Relaxed structures from a DFT study of Cp adsorbed on Mo(111)

They can include metastable forms and reference structures, such as a clean host or a free molecule. Learned potentials proposed many of the starting structures, and made any amorphous part.

A slab (C5H5Mo84), relaxed in rev-vdW-DF2 with the first 42 atoms held:
94
Lattice="11.7814 0 0 -5.8907 10.203 0 0 0 25" pbc="T T F"
Mo 9.257 0.486 6
Mo 1.683 1.943 6
Mo 5.891 3.401 6
Mo -1.683 4.859 6
Mo 2.525 6.316 6
Mo 6.732 7.774 6
Mo -0.841 9.231 6
Mo 6.732 0.972 6.909
Mo -0.841 2.429 6.909
Mo 3.366 3.887 6.909
Mo 7.574 5.344 6.909
Mo 0 6.802 6.909
Mo 4.208 8.26 6.909
Mo -3.366 9.717 6.909
Mo 0 0 7.818
Mo 4.208 1.458 7.818
Mo 8.415 2.915 7.818
Mo 0.842 4.373 7.818
Mo 5.049 5.83 7.818
Mo -2.525 7.288 7.818
Mo 1.683 8.745 7.818
Mo 9.257 0.486 8.727
Mo 1.683 1.943 8.727
Mo 5.891 3.401 8.727
Mo -1.683 4.859 8.727
Mo 2.525 6.316 8.727
Mo 6.732 7.774 8.727
Mo -0.841 9.231 8.727
Mo 6.732 0.972 9.636
Mo -0.841 2.429 9.636
Mo 3.366 3.887 9.636
Mo 7.574 5.344 9.636
Mo 0 6.802 9.636
Mo 4.208 8.26 9.636
Mo -3.366 9.717 9.636
Mo 0 0 10.545
Mo 4.208 1.458 10.545
Mo 8.415 2.915 10.545
Mo 0.842 4.373 10.545
Mo 5.049 5.83 10.545
Mo -2.525 7.288 10.545
Mo 1.683 8.745 10.545
Mo 9.256 0.485 11.472
Mo 1.68 1.944 11.462
Mo 5.893 3.403 11.466
Mo -1.683 4.858 11.469
Mo 2.525 6.314 11.466
Mo 6.732 7.776 11.462
Mo -0.844 9.232 11.466
Mo 6.736 0.964 12.398
Mo -0.839 2.43 12.4
Mo 3.363 3.881 12.389
Mo 7.58 5.346 12.397
Mo -0.003 6.8 12.353
Mo 4.199 8.261 12.394
Mo -3.37 9.707 12.388
Mo 4.198 1.462 13.292
Mo 8.409 2.908 13.302
Mo 0.828 4.392 13.301
Mo 5.05 5.827 13.293
Mo -2.505 7.281 13.302
Mo 1.65 8.711 13.28
Mo 5.879 10.201 13.295
Mo 2.524 6.324 14.216
Mo -0.839 9.242 14.216
Mo 9.224 0.452 14.284
Mo 1.677 1.938 14.266
Mo 5.886 3.4 14.277
Mo -1.686 4.858 14.268
Mo 6.727 7.776 14.264
Mo 6.717 0.962 15.035
Mo -0.84 2.433 15.027
Mo 3.345 3.902 15.021
Mo 7.581 5.36 15.031
Mo 4.193 8.25 15.028
Mo -3.36 9.697 15.018
Mo -0.022 6.779 15.107
Mo 4.168 1.479 15.738
Mo 8.413 2.911 15.741
Mo 5.065 5.825 15.741
Mo 5.89 10.199 15.74
Mo 0.861 4.316 15.799
Mo -2.58 7.308 15.804
Mo 1.694 8.772 15.861
C 0.482 6.223 17.305
C -0.644 7.2 17.303
H 0.281 5.199 17.724
H -1.626 6.858 17.731
C 1.659 6.956 17.76
C -0.08 8.47 17.754
H 2.625 6.5 17.962
H -0.666 9.362 17.961
C 1.285 8.283 18.086
H 1.936 9.031 18.547

A slab (C5H5Mo84), relaxed in rev-vdW-DF2 with the first 42 atoms held:
94
Lattice="11.7814 0 0 -5.8907 10.203 0 0 0 25" pbc="T T F"
Mo 9.257 0.486 6
Mo 1.683 1.943 6
Mo 5.891 3.401 6
Mo -1.683 4.859 6
Mo 2.525 6.316 6
Mo 6.732 7.774 6
Mo -0.841 9.231 6
Mo 6.732 0.972 6.909
Mo -0.841 2.429 6.909
Mo 3.366 3.887 6.909
Mo 7.574 5.344 6.909
Mo 0 6.802 6.909
Mo 4.208 8.26 6.909
Mo -3.366 9.717 6.909
Mo 0 0 7.818
Mo 4.208 1.458 7.818
Mo 8.415 2.915 7.818
Mo 0.842 4.373 7.818
Mo 5.049 5.83 7.818
Mo -2.525 7.288 7.818
Mo 1.683 8.745 7.818
Mo 9.257 0.486 8.727
Mo 1.683 1.943 8.727
Mo 5.891 3.401 8.727
Mo -1.683 4.859 8.727
Mo 2.525 6.316 8.727
Mo 6.732 7.774 8.727
Mo -0.841 9.231 8.727
Mo 6.732 0.972 9.636
Mo -0.841 2.429 9.636
Mo 3.366 3.887 9.636
Mo 7.574 5.344 9.636
Mo 0 6.802 9.636
Mo 4.208 8.26 9.636
Mo -3.366 9.717 9.636
Mo 0 0 10.545
Mo 4.208 1.458 10.545
Mo 8.415 2.915 10.545
Mo 0.842 4.373 10.545
Mo 5.049 5.83 10.545
Mo -2.525 7.288 10.545
Mo 1.683 8.745 10.545
Mo 9.257 0.485 11.466
Mo 1.686 1.945 11.466
Mo 5.891 3.402 11.468
Mo -1.685 4.86 11.464
Mo 2.525 6.316 11.469
Mo 6.733 7.773 11.468
Mo -0.841 9.232 11.463
Mo 6.729 0.967 12.396
Mo -0.842 2.426 12.393
Mo 3.368 3.886 12.408
Mo 7.568 5.341 12.406
Mo 0 6.799 12.395
Mo 4.206 8.251 12.406
Mo -3.366 9.712 12.396
Mo 4.2 1.462 13.289
Mo 8.41 2.922 13.289
Mo 0.845 4.368 13.292
Mo 5.044 5.829 13.281
Mo -2.53 7.282 13.29
Mo 1.685 8.745 13.291
Mo 5.878 10.197 13.291
Mo 9.243 0.495 14.28
Mo 1.669 1.931 14.281
Mo 5.875 3.425 14.261
Mo -1.674 4.86 14.28
Mo 2.547 6.309 14.264
Mo 6.709 7.749 14.259
Mo -0.847 9.231 14.289
Mo 6.723 0.986 15.017
Mo -0.849 2.428 15.019
Mo 3.363 3.885 15.043
Mo 7.567 5.345 15.037
Mo 0.011 6.795 15.016
Mo 4.2 8.255 15.043
Mo -3.385 9.701 15.014
Mo -0.002 0.023 15.734
Mo 4.198 1.422 15.731
Mo 8.424 2.901 15.733
Mo 0.811 4.36 15.738
Mo -2.503 7.299 15.735
Mo 1.639 8.76 15.734
Mo 5.04 5.827 15.95
C 4.668 4.69 18.01
C 6.02 5.146 18.013
H 2.731 5.828 18.005
C 3.819 5.834 17.993
C 6.005 6.57 17.997
C 4.644 6.998 17.974
H 6.874 7.224 18.012
H 4.296 8.029 18.026
H 4.342 3.654 18.075
H 6.905 4.517 18.076

A slab (C5H5Mo84), relaxed in rev-vdW-DF2 with the first 42 atoms held:
94
Lattice="11.7814 0 0 -5.8907 10.203 0 0 0 25" pbc="T T F"
Mo 9.257 0.486 6
Mo 1.683 1.943 6
Mo 5.891 3.401 6
Mo -1.683 4.859 6
Mo 2.525 6.316 6
Mo 6.732 7.774 6
Mo -0.841 9.231 6
Mo 6.732 0.972 6.909
Mo -0.841 2.429 6.909
Mo 3.366 3.887 6.909
Mo 7.574 5.344 6.909
Mo 0 6.802 6.909
Mo 4.208 8.26 6.909
Mo -3.366 9.717 6.909
Mo 0 0 7.818
Mo 4.208 1.458 7.818
Mo 8.415 2.915 7.818
Mo 0.842 4.373 7.818
Mo 5.049 5.83 7.818
Mo -2.525 7.288 7.818
Mo 1.683 8.745 7.818
Mo 9.257 0.486 8.727
Mo 1.683 1.943 8.727
Mo 5.891 3.401 8.727
Mo -1.683 4.859 8.727
Mo 2.525 6.316 8.727
Mo 6.732 7.774 8.727
Mo -0.841 9.231 8.727
Mo 6.732 0.972 9.636
Mo -0.841 2.429 9.636
Mo 3.366 3.887 9.636
Mo 7.574 5.344 9.636
Mo 0 6.802 9.636
Mo 4.208 8.26 9.636
Mo -3.366 9.717 9.636
Mo 0 0 10.545
Mo 4.208 1.458 10.545
Mo 8.415 2.915 10.545
Mo 0.842 4.373 10.545
Mo 5.049 5.83 10.545
Mo -2.525 7.288 10.545
Mo 1.683 8.745 10.545
Mo 9.258 0.49 11.498
Mo 1.678 1.935 11.469
Mo 5.886 3.396 11.457
Mo -1.676 4.858 11.46
Mo 2.519 6.313 11.46
Mo 6.731 7.778 11.458
Mo -0.832 9.238 11.466
Mo 6.739 0.971 12.416
Mo -0.852 2.418 12.418
Mo 3.355 3.873 12.382
Mo 7.571 5.344 12.364
Mo -0.003 6.803 12.382
Mo 4.207 8.26 12.386
Mo -3.359 9.719 12.394
Mo 11.766 0.004 13.299
Mo 4.223 1.453 13.306
Mo 8.41 2.925 13.26
Mo 0.822 4.341 13.299
Mo 5.042 5.82 13.27
Mo -2.528 7.295 13.282
Mo 1.683 8.757 13.296
Mo 5.879 3.416 14.227
Mo -1.698 4.872 14.228
Mo 1.658 1.911 14.297
Mo 2.494 6.298 14.253
Mo 6.743 7.793 14.261
Mo -0.804 9.233 14.295
Mo 9.24 0.511 14.38
Mo 3.35 3.877 15.004
Mo 7.552 5.375 14.996
Mo -0.019 6.769 15.006
Mo 4.225 8.168 14.994
Mo -3.329 9.696 15.024
Mo 6.711 0.986 15.127
Mo -0.843 2.446 15.124
Mo 5.021 5.809 15.742
Mo -2.517 7.292 15.742
Mo 4.162 1.482 15.757
Mo 8.327 3.136 15.799
Mo 0.868 4.389 15.756
Mo 1.724 8.608 15.764
Mo 5.928 10.065 15.767
C 8.459 0.388 16.742
C 9.92 0.891 16.735
H 10.561 0.131 17.326
H 2.535 9.596 17.331
C 7.666 1.469 17.396
C 9.882 2.237 17.381
H 6.706 1.273 17.881
C 8.556 2.49 17.888
H -1.02 2.676 17.858
H 8.298 3.247 18.629

A slab (C5H5Mo84), relaxed in rev-vdW-DF2 with the first 42 atoms held:
94
Lattice="11.7814 0 0 -5.8907 10.203 0 0 0 25" pbc="T T F"
Mo 9.257 0.486 6
Mo 1.683 1.943 6
Mo 5.891 3.401 6
Mo -1.683 4.859 6
Mo 2.525 6.316 6
Mo 6.732 7.774 6
Mo -0.841 9.231 6
Mo 6.732 0.972 6.909
Mo -0.841 2.429 6.909
Mo 3.366 3.887 6.909
Mo 7.574 5.344 6.909
Mo 0 6.802 6.909
Mo 4.208 8.26 6.909
Mo -3.366 9.717 6.909
Mo 0 0 7.818
Mo 4.208 1.458 7.818
Mo 8.415 2.915 7.818
Mo 0.842 4.373 7.818
Mo 5.049 5.83 7.818
Mo -2.525 7.288 7.818
Mo 1.683 8.745 7.818
Mo 9.257 0.486 8.727
Mo 1.683 1.943 8.727
Mo 5.891 3.401 8.727
Mo -1.683 4.859 8.727
Mo 2.525 6.316 8.727
Mo 6.732 7.774 8.727
Mo -0.841 9.231 8.727
Mo 6.732 0.972 9.636
Mo -0.841 2.429 9.636
Mo 3.366 3.887 9.636
Mo 7.574 5.344 9.636
Mo 0 6.802 9.636
Mo 4.208 8.26 9.636
Mo -3.366 9.717 9.636
Mo 0 0 10.545
Mo 4.208 1.458 10.545
Mo 8.415 2.915 10.545
Mo 0.842 4.373 10.545
Mo 5.049 5.83 10.545
Mo -2.525 7.288 10.545
Mo 1.683 8.745 10.545
Mo 9.256 0.484 11.467
Mo 1.679 1.944 11.468
Mo 5.891 3.402 11.466
Mo -1.683 4.861 11.467
Mo 2.521 6.315 11.468
Mo 6.735 7.774 11.466
Mo -0.841 9.231 11.467
Mo 6.722 0.969 12.392
Mo -0.845 2.426 12.393
Mo 3.366 3.881 12.354
Mo 7.563 5.343 12.393
Mo -0.003 6.796 12.393
Mo 4.21 8.247 12.399
Mo -3.361 9.719 12.401
Mo 4.193 1.476 13.281
Mo 8.411 2.914 13.288
Mo 0.859 4.365 13.304
Mo 5.029 5.812 13.282
Mo -2.531 7.293 13.294
Mo 1.683 8.751 13.296
Mo 5.885 10.19 13.298
Mo 1.685 1.932 14.242
Mo 5.871 3.399 14.222
Mo 2.53 6.314 14.24
Mo 9.255 0.479 14.276
Mo -1.681 4.864 14.277
Mo 6.714 7.761 14.272
Mo -0.856 9.246 14.275
Mo 6.708 0.98 15.017
Mo -0.84 2.417 15.018
Mo 7.548 5.341 15.012
Mo 0.007 6.808 15.016
Mo 4.204 8.222 15.038
Mo -3.359 9.737 15.037
Mo 3.38 3.877 15.109
Mo 8.417 2.918 15.729
Mo -2.533 7.288 15.737
Mo 1.67 8.747 15.741
Mo 5.873 10.184 15.743
Mo 4.238 1.477 15.843
Mo 0.736 4.386 15.752
Mo 5.067 5.79 15.839
C 3.283 3.15 17.448
C 3.59 4.592 17.451
H 2.272 2.784 17.652
H 2.814 5.336 17.655
C 4.472 2.465 17.948
C 4.956 4.731 17.945
C 5.464 3.439 18.2
H 4.486 1.458 18.386
H 5.389 5.646 18.37
H 6.463 3.225 18.581

A slab (C5H5Mo84), relaxed in rev-vdW-DF2 with the first 42 atoms held:
94
Lattice="11.7814 0 0 -5.8907 10.203 0 0 0 25" pbc="T T F"
Mo 9.257 0.486 6
Mo 1.683 1.943 6
Mo 5.891 3.401 6
Mo -1.683 4.859 6
Mo 2.525 6.316 6
Mo 6.732 7.774 6
Mo -0.841 9.231 6
Mo 6.732 0.972 6.909
Mo -0.841 2.429 6.909
Mo 3.366 3.887 6.909
Mo 7.574 5.344 6.909
Mo 0 6.802 6.909
Mo 4.208 8.26 6.909
Mo -3.366 9.717 6.909
Mo 0 0 7.818
Mo 4.208 1.458 7.818
Mo 8.415 2.915 7.818
Mo 0.842 4.373 7.818
Mo 5.049 5.83 7.818
Mo -2.525 7.288 7.818
Mo 1.683 8.745 7.818
Mo 9.257 0.486 8.727
Mo 1.683 1.943 8.727
Mo 5.891 3.401 8.727
Mo -1.683 4.859 8.727
Mo 2.525 6.316 8.727
Mo 6.732 7.774 8.727
Mo -0.841 9.231 8.727
Mo 6.732 0.972 9.636
Mo -0.841 2.429 9.636
Mo 3.366 3.887 9.636
Mo 7.574 5.344 9.636
Mo 0 6.802 9.636
Mo 4.208 8.26 9.636
Mo -3.366 9.717 9.636
Mo 0 0 10.545
Mo 4.208 1.458 10.545
Mo 8.415 2.915 10.545
Mo 0.842 4.373 10.545
Mo 5.049 5.83 10.545
Mo -2.525 7.288 10.545
Mo 1.683 8.745 10.545
Mo 9.254 0.485 11.461
Mo 1.684 1.942 11.454
Mo 5.891 3.405 11.463
Mo -1.688 4.864 11.466
Mo 2.528 6.313 11.47
Mo 6.732 7.773 11.475
Mo -0.842 9.226 11.465
Mo 6.738 0.967 12.386
Mo -0.847 2.426 12.37
Mo 3.368 3.885 12.404
Mo 7.569 5.346 12.395
Mo -0.006 6.791 12.404
Mo 4.209 8.252 12.404
Mo -3.364 9.708 12.405
Mo 11.776 0.004 13.28
Mo 4.214 1.449 13.266
Mo 8.422 2.915 13.293
Mo 0.834 4.369 13.279
Mo 5.027 5.82 13.317
Mo -2.54 7.313 13.317
Mo 1.68 8.729 13.297
Mo 1.703 1.935 14.138
Mo 9.254 0.479 14.252
Mo 5.888 3.394 14.255
Mo -1.703 4.87 14.269
Mo 2.488 6.286 14.272
Mo 6.707 7.8 14.283
Mo -0.851 9.239 14.259
Mo 6.77 0.959 15.006
Mo -0.839 2.425 15.04
Mo 7.557 5.345 15.019
Mo -0.017 6.794 15.036
Mo 4.191 8.258 15.031
Mo 3.352 3.847 15.119
Mo -3.37 9.754 15.134
Mo 8.385 2.923 15.747
Mo 1.689 8.73 15.745
Mo 0.02 0.076 15.776
Mo 4.277 1.454 15.763
Mo 0.827 4.274 15.777
Mo 5.061 5.845 15.759
Mo -2.533 7.256 15.762
C 0.7 2.106 17.31
C 1.367 0.749 17.388
C 1.805 3.133 17.4
C 2.829 0.973 17.497
C 3.09 2.401 17.507
H -0.156 2.261 17.971
H 0.945 0.049 18.137
H 3.438 0.289 18.099
H 3.902 2.817 18.115
H 1.659 3.936 18.149
